Relaxed structures: Fm-3m Li2O(111) on I-42d CuPN2(100)

7 cells of Li2O(111) on 2 of CuPN2(100), with [2-31] along [011]; the film is strained by +4.2% and +3.7% in the plane and −1.7% along its normal. The learned potential PET-MAD placed the film on the substrate, for up to three pairs of terminations. DFT then relaxed up to 6 Å on each side of the interface, with the rest of the substrate held and the rest of the film rigid, and the same atoms of each slab alone.

The interface (32 Cu, 98 Li, 64 N, 49 O and 32 P atoms), relaxed in r2SCAN+rVV10:
275
Lattice="4.4501 7.6672 0 -4.45 7.6672 0 0 0 50.4" pbc="T T F"
P 0.564 3.765 7.432
P 0.564 11.432 7.432
N -0.601 2.812 8.056
Cu -0.632 8.522 8.065
Cu 3.818 8.522 8.065
N -0.601 10.479 8.056
N 0.882 5.031 8.47
N -2.887 8.45 8.453
N 1.563 8.45 8.453
N 0.882 12.699 8.47
Cu -1.947 3.93 8.788
Cu -1.947 11.597 8.788
N -1.035 6.768 8.963
N 3.415 6.768 8.963
Cu 0.781 2.259 9.417
Cu 0.781 9.926 9.417
P 0.062 5.788 9.652
P -2.238 7.639 9.677
P 2.212 7.639 9.677
P 0.062 13.455 9.652
N -3.289 6.663 10.531
N 1.161 6.663 10.531
N -0.732 4.751 10.691
N -0.732 12.418 10.691
N -1.463 8.616 10.802
N 2.987 8.616 10.802
N 1.139 2.889 11.179
N 1.139 10.556 11.179
Cu 0.006 0.046 11.844
P -0.001 3.833 11.836
Cu 0.006 7.713 11.844
P -0.001 11.5 11.836
Cu -2.168 5.669 11.861
Cu 2.282 5.669 11.861
P -2.194 9.585 11.858
P 2.256 9.585 11.858
N -1.103 2.889 12.635
N -1.103 10.556 12.635
N 0.736 4.792 12.972
N -2.961 8.626 12.972
N 1.489 8.626 12.972
N 0.736 12.459 12.972
N -1.112 6.709 13.349
N 3.337 6.709 13.349
Cu 0 1.917 14.085
Cu -2.225 3.834 14.085
Cu 2.225 3.834 14.085
P 0 5.75 14.085
P -2.225 7.667 14.085
P 2.225 7.667 14.085
Cu 0 9.584 14.085
P 0 13.418 14.085
N -3.338 6.709 14.82
N 1.112 6.709 14.82
N -0.736 4.792 15.197
N -1.489 8.626 15.197
N 2.961 8.626 15.197
N -0.736 12.459 15.197
N 1.113 2.875 15.574
N 1.112 10.542 15.574
Cu 0 0 16.31
P 0 3.834 16.31
Cu -2.225 5.75 16.31
Cu 2.225 5.75 16.31
Cu 0 7.667 16.31
P -2.225 9.584 16.31
P 2.225 9.584 16.31
P 0 11.501 16.31
N -1.113 2.875 17.046
N -1.113 10.542 17.046
N 0.736 4.792 17.422
N -2.961 8.626 17.422
N 1.489 8.626 17.422
N 0.736 12.459 17.422
N -1.112 6.709 17.799
N 3.337 6.709 17.799
Cu 0 1.917 18.535
Cu -2.225 3.834 18.535
Cu 2.225 3.834 18.535
P 0 5.75 18.535
P -2.225 7.667 18.535
P 2.225 7.667 18.535
Cu 0 9.584 18.535
P 0 13.418 18.535
N -3.338 6.709 19.271
N 1.112 6.709 19.271
N -0.736 4.792 19.647
N -1.489 8.626 19.647
N 2.961 8.626 19.647
N -0.736 12.459 19.647
N 1.124 2.882 20.003
N 1.134 10.549 20.019
Cu 0.045 7.757 20.741
P 0.017 3.844 20.758
Cu -2.276 5.729 20.766
Cu 2.22 5.698 20.761
Cu -4.411 7.688 20.764
P -2.222 9.603 20.781
P 2.241 9.586 20.773
P 0.011 11.494 20.786
N -1.082 2.867 21.508
N -1.091 10.524 21.51
N 0.736 4.819 21.823
N -3.005 8.712 21.919
N 1.532 8.652 21.891
N 0.762 12.412 21.924
N 3.357 6.694 22.114
N -1.146 6.81 22.072
P -0.039 5.836 22.849
P 2.234 7.583 22.937
P -2.264 7.652 22.974
P -0.041 13.413 23.026
Cu -0.071 2.137 23.131
Cu -0.21 9.775 23.15
Cu -2.207 3.818 23.244
N 1.062 6.731 23.611
N -3.344 6.709 23.683
N -0.828 5.011 23.964
Cu -2.112 11.56 23.962
N 2.993 8.269 24.234
N -1.497 8.409 24.216
N -0.731 12.762 24.274
N 1.145 10.267 24.452
N 0.999 2.665 24.595
P 2.613 9.777 24.727
Li 0.098 7.529 25.116
Li -0.22 14.577 25.21
Cu 0.419 4.668 25.326
P -2.193 9.541 25.261
Cu -1.773 5.707 25.384
Li 0.568 11.833 25.388
Li -0.032 9.785 25.974
Li -1.443 12.688 26.18
Li 2.328 7.952 26.283
O 3.024 9.854 26.253
Li 0.357 2.704 26.505
O -2.787 8.929 26.711
O 0.549 8.107 26.883
O 3.477 6.703 26.99
O 1.13 4.482 27.065
O -2.196 5.913 27.132
O -0.082 11.317 27.082
Li -1.355 7.586 27.317
Li 0.106 0.438 27.471
Li 1.554 6.363 27.531
Li -1.863 10.898 27.534
Li 0.495 13.079 27.54
Li -0.791 4.732 27.569
Li 1.203 9.944 27.578
Li 0.474 8.03 28.784
Li 1.144 4.578 28.929
Li -2.15 5.899 28.941
Li 3.518 6.73 28.86
Li -2.632 9.036 28.871
Li -0.097 11.3 28.922
Li -1.331 2.466 29.033
O -0.109 1.019 29.432
O -0.778 4.28 29.5
O 1.708 6.463 29.53
O -1.41 7.647 29.509
O 1.226 9.803 29.512
O -2.035 10.834 29.529
O 0.459 13.1 29.582
Li -0.134 6.162 30.135
Li 2.363 8.284 30.141
Li 0.552 2.819 30.176
Li -3.391 7.246 30.166
Li -0.771 9.415 30.163
Li 1.781 11.64 30.156
Li -1.415 12.684 30.192
Li -0.143 1.02 31.458
Li -0.778 4.306 31.458
Li 1.764 6.496 31.458
Li -1.414 7.592 31.458
Li 1.129 9.783 31.458
Li -2.05 10.878 31.458
Li 0.493 13.069 31.458
O 0.493 2.845 32.106
O -0.143 6.131 32.106
O -3.321 7.227 32.106
O 2.4 8.322 32.106
O -0.778 9.417 32.106
O 1.764 11.608 32.106
O -1.414 12.703 32.106
Li -1.414 2.48 32.754
Li 1.129 4.671 32.754
Li -2.05 5.766 32.754
Li 3.672 6.862 32.754
Li 0.493 7.957 32.754
Li -2.686 9.052 32.754
Li -0.143 11.243 32.754
Li 0.493 2.845 34.05
Li -0.143 6.131 34.05
Li -3.321 7.227 34.05
Li 2.4 8.322 34.05
Li -0.778 9.417 34.05
Li 1.764 11.608 34.05
Li -1.414 12.703 34.05
O -1.414 2.48 34.698
O 1.129 4.671 34.698
O -2.05 5.766 34.698
O 3.672 6.862 34.698
O 0.493 7.957 34.698
O -2.686 9.052 34.698
O -0.143 11.243 34.698
Li -0.143 1.02 35.346
Li -0.778 4.306 35.346
Li 1.764 6.496 35.346
Li -1.414 7.592 35.346
Li 1.129 9.783 35.346
Li -2.05 10.878 35.346
Li 0.493 13.069 35.346
Li -1.414 2.48 36.642
Li 1.129 4.671 36.642
Li -2.05 5.766 36.642
Li 3.672 6.862 36.642
Li 0.493 7.957 36.642
Li -2.686 9.052 36.642
Li -0.143 11.243 36.642
O -0.143 1.02 37.29
O -0.778 4.306 37.29
O 1.764 6.496 37.29
O -1.414 7.592 37.29
O 1.129 9.783 37.29
O -2.05 10.878 37.29
O 0.493 13.069 37.29
Li 0.493 2.845 37.938
Li -0.143 6.131 37.938
Li -3.321 7.227 37.938
Li 2.4 8.322 37.938
Li -0.778 9.417 37.938
Li 1.764 11.608 37.938
Li -1.414 12.703 37.938
Li -0.143 1.021 39.222
Li -0.779 4.307 39.222
Li 1.764 6.497 39.222
Li -1.415 7.593 39.222
Li 1.128 9.783 39.222
Li -2.05 10.879 39.222
Li 0.493 13.069 39.222
O 0.496 2.845 39.861
O -0.14 6.131 39.861
O -3.318 7.226 39.861
O 2.403 8.322 39.861
O -0.775 9.417 39.861
O 1.767 11.607 39.861
O -1.411 12.703 39.861
Li -1.418 2.482 40.501
Li 1.124 4.673 40.501
Li -2.054 5.768 40.501
Li 3.667 6.863 40.501
Li 0.489 7.959 40.501
Li -2.69 9.054 40.501
Li -0.147 11.245 40.501
Li 0.492 2.843 41.791
Li -0.144 6.129 41.791
Li -3.323 7.224 41.791
Li 2.399 8.32 41.791
Li -0.78 9.415 41.791
Li 1.763 11.606 41.791
Li -1.416 12.701 41.791
O -1.419 2.482 42.437
O 1.124 4.672 42.437
O -2.055 5.768 42.437
O 3.667 6.863 42.437
O 0.488 7.958 42.437
O -2.69 9.054 42.437
O -0.148 11.244 42.437
Li -0.152 1.019 43.036
Li -0.788 4.305 43.036
Li 1.755 6.496 43.036
Li -1.423 7.591 43.036
Li 1.12 9.782 43.036
Li -2.059 10.877 43.036
Li 0.484 13.068 43.036

The strained slab of Fm-3m Li2O(111) alone (98 Li and 49 O atoms), relaxed in r2SCAN+rVV10:
147
Lattice="4.4501 7.6672 0 -4.45 7.6672 0 0 0 30.24" pbc="T T F"
Li 0.445 2.898 6.761
Li -0.191 6.184 6.761
Li -3.37 7.279 6.761
Li 2.352 8.374 6.761
Li -0.827 9.47 6.761
Li 1.716 11.66 6.761
Li -1.462 12.756 6.761
O -1.464 2.531 7.355
O 1.079 4.722 7.355
O -2.1 5.817 7.355
O 3.621 6.912 7.355
O 0.443 8.008 7.355
O -2.736 9.103 7.355
O -0.193 11.293 7.355
Li -0.194 1.07 8.006
Li -0.83 4.356 8.006
Li 1.713 6.546 8.006
Li -1.466 7.642 8.006
Li 1.077 9.832 8.006
Li -2.101 10.928 8.006
Li 0.441 13.118 8.006
Li -1.467 2.53 9.302
Li 1.076 4.72 9.302
Li -2.102 5.816 9.302
Li 3.619 6.911 9.302
Li 0.441 8.006 9.302
Li -2.738 9.102 9.302
Li -0.195 11.292 9.302
O -0.196 1.069 9.945
O -0.832 4.355 9.945
O 1.711 6.545 9.945
O -1.467 7.641 9.945
O 1.076 9.831 9.945
O -2.103 10.927 9.945
O 0.44 13.117 9.945
Li 0.438 2.894 10.588
Li -0.197 6.179 10.588
Li -3.376 7.275 10.588
Li 2.346 8.37 10.588
Li -0.833 9.466 10.588
Li 1.71 11.656 10.588
Li -1.469 12.751 10.588
Li -0.198 1.067 11.88
Li -0.834 4.353 11.88
Li 1.709 6.544 11.88
Li -1.47 7.639 11.88
Li 1.073 9.83 11.88
Li -2.105 10.925 11.88
Li 0.438 13.116 11.88
O 0.438 2.893 12.528
O -0.198 6.179 12.528
O -3.377 7.274 12.528
O 2.345 8.369 12.528
O -0.834 9.465 12.528
O 1.709 11.655 12.528
O -1.47 12.751 12.528
Li 1.073 4.718 13.175
Li -2.105 5.814 13.175
Li 3.616 6.909 13.175
Li 0.438 8.004 13.175
Li -2.741 9.1 13.175
Li 2.98 10.195 13.175
Li -0.198 11.29 13.175
Li 0.438 2.893 14.471
Li -0.198 6.179 14.471
Li -3.377 7.274 14.471
Li 2.345 8.369 14.471
Li -0.834 9.465 14.471
Li 1.709 11.655 14.471
Li -1.47 12.751 14.471
O 1.073 4.718 15.119
O -2.105 5.814 15.119
O 3.616 6.909 15.119
O 0.438 8.004 15.119
O -2.741 9.1 15.119
O 2.98 10.195 15.119
O -0.198 11.29 15.119
Li -0.198 1.067 15.767
Li -0.834 4.353 15.767
Li 1.709 6.544 15.767
Li -1.47 7.639 15.767
Li 1.073 9.83 15.767
Li -2.105 10.925 15.767
Li 0.438 13.116 15.767
Li 1.073 4.718 17.063
Li -2.105 5.814 17.063
Li 3.616 6.909 17.063
Li 0.438 8.004 17.063
Li -2.741 9.1 17.063
Li 2.98 10.195 17.063
Li -0.198 11.29 17.063
O -0.198 1.067 17.711
O -0.834 4.353 17.711
O 1.709 6.544 17.711
O -1.47 7.639 17.711
O 1.073 9.83 17.711
O -2.105 10.925 17.711
O 0.438 13.116 17.711
Li 0.438 2.893 18.359
Li -0.198 6.179 18.359
Li -3.377 7.274 18.359
Li 2.345 8.369 18.359
Li -0.834 9.465 18.359
Li 1.709 11.655 18.359
Li -1.47 12.751 18.359
Li -0.199 1.068 19.643
Li -0.834 4.354 19.643
Li 1.709 6.545 19.643
Li -1.47 7.64 19.643
Li 1.073 9.831 19.643
Li -2.106 10.926 19.643
Li 0.437 13.117 19.643
O 0.441 2.892 20.282
O -0.195 6.178 20.282
O -3.374 7.274 20.282
O 2.348 8.369 20.282
O -0.831 9.464 20.282
O 1.712 11.655 20.282
O -1.467 12.75 20.282
Li 1.069 4.72 20.923
Li -2.11 5.816 20.923
Li 3.612 6.911 20.923
Li 0.433 8.006 20.923
Li -2.745 9.101 20.923
Li 2.976 10.197 20.923
Li -0.202 11.292 20.923
Li 0.436 2.89 22.212
Li -0.2 6.176 22.212
Li -3.378 7.272 22.212
Li 2.343 8.367 22.212
Li -0.835 9.462 22.212
Li 1.708 11.653 22.212
Li -1.471 12.748 22.212
O 1.069 4.72 22.858
O -2.11 5.815 22.858
O 3.611 6.91 22.858
O 0.433 8.006 22.858
O -2.746 9.101 22.858
O 2.976 10.196 22.858
O -0.203 11.292 22.858
Li -0.207 1.067 23.457
Li -0.843 4.353 23.457
Li 1.7 6.543 23.457
Li -1.479 7.638 23.457
Li 1.064 9.829 23.457
Li -2.114 10.925 23.457
Li 0.429 13.115 23.457
